Relaxed point defects in RbTaAgCuS4 (Ama2)

Each is one defect in a periodic cell, named by the atoms that it adds and removes. Nearby atoms may have rearranged, and its site needn't be the most stable one. Unless it was free, the lattice is the bulk crystal's, which may come from another functional.

One Ag vacancy (Ag7Cu8Rb8S32Ta8), relaxed in r2SCAN:
63
Lattice="-7.5914 -9.3746 2.976 0 -18.7492 5.9521 -15.1828 -9.3746 14.8802" pbc="T T T"
S -1.907 -3.911 1.415
Cu -7.551 -9.396 3.01
Cu -3.836 -9.396 3.01
Ta -5.694 -7.318 3.116
S -1.9 -9.458 4.322
S -1.889 -13.286 4.391
S -5.694 -9.242 4.386
S -5.694 -5.461 4.373
Rb -5.694 -12.765 4.467
Ta -5.694 -16.69 6.054
Ag -9.498 -11.337 6.05
S -1.895 -18.833 7.298
S -5.694 -18.665 7.295
S -5.694 -14.833 7.372
Rb -5.694 -22.253 7.455
Rb -9.654 -15.361 7.539
S -7.579 -11.324 7.728
S -7.563 -7.345 7.696
S -11.389 -11.372 7.761
Cu -7.611 -9.313 8.859
Ag -9.48 -20.712 9.026
Ag -5.694 -16.776 9.031
Ta -9.469 -11.405 9.03
Rb -13.285 -13.014 10.278
S -9.483 -9.425 10.253
S -9.43 -13.254 10.361
Rb -9.325 -24.736 10.515
S -11.4 -20.699 10.704
S -7.589 -20.746 10.737
S -7.6 -16.766 10.727
S -11.415 -16.719 10.672
Cu -11.368 -18.688 11.835
Cu -7.591 -18.752 11.895
Ta -9.51 -20.78 12.006
Ta -13.285 -16.68 11.959
S -9.496 -18.8 13.229
S -13.285 -18.662 13.199
S -9.549 -22.628 13.337
Rb -17.005 -15.292 13.337
S -13.285 -14.829 13.318
Rb -13.285 -22.179 13.385
S -11.379 -26.141 13.703
S -15.18 -11.361 13.703
Cu -11.388 -28.127 14.871
Ta -13.285 -26.086 14.993
Ag -17.077 -20.655 14.981
Ag -13.285 -16.795 14.96
S -13.285 -28.07 16.218
Rb -17.157 -24.667 16.313
S -13.285 -24.237 16.319
S -18.981 -20.736 16.679
S -15.166 -20.721 16.676
S -18.968 -16.792 16.691
S -15.191 -16.759 16.672
Cu -15.187 -18.735 17.85
Ag -17.085 -30.03 17.957
Ag -13.285 -26.205 17.976
Ta -17.074 -20.8 17.958
S -18.971 -26.134 19.648
S -18.996 -30.096 19.652
S -15.193 -26.167 19.667
Cu -18.974 -28.109 20.826
Ta -17.087 -30.174 20.934
